Relaxed surfaces of PdS2 (Pbca)

Miller indices refer to the conventional cell with roughly a = 5.5 Å, b = 5.5 Å, c = 7.5 Å. A slab's termination, or an adsorbate's site, needn't be the most stable one. Unless it was free, the lattice is the bulk crystal's, which may come from another functional.

A (001) slab with O added as an adsorbate (OPd4S8), relaxed in RPBE with the first 6 atoms held:
13
Lattice="5.5055 0 0 0 5.5868 0 0 0 19.2633" pbc="T T F"
S 0.571 0.616 4.78
S 2.182 3.409 4.78
Pd 2.753 0 5.426
Pd 0 2.793 5.426
S 3.323 2.177 6.073
S 4.935 4.971 6.073
S 0.619 2.205 11.05
S 2.258 5.01 11.002
Pd 0.073 0.022 11.718
Pd 2.82 2.831 11.686
S 3.426 0.675 12.338
S 5.006 3.426 12.366
O 3.102 0.393 13.763

A (001) slab with CO added as an adsorbate (COPd4S8), relaxed in RPBE with the first 6 atoms held:
14
Lattice="5.5055 0 0 0 5.5868 0 0 0 19.2633" pbc="T T F"
S 0.571 0.616 4.78
S 2.182 3.409 4.78
Pd 2.753 0 5.426
Pd 0 2.793 5.426
S 3.323 2.177 6.073
S 4.935 4.971 6.073
S 0.431 2.259 10.745
S 2.042 5.052 10.745
Pd 5.366 0.081 11.391
Pd 2.613 2.874 11.391
S 3.184 0.697 12.038
S 4.795 3.491 12.038
C 0.702 1.575 15.929
O 1.493 2.316 16.28
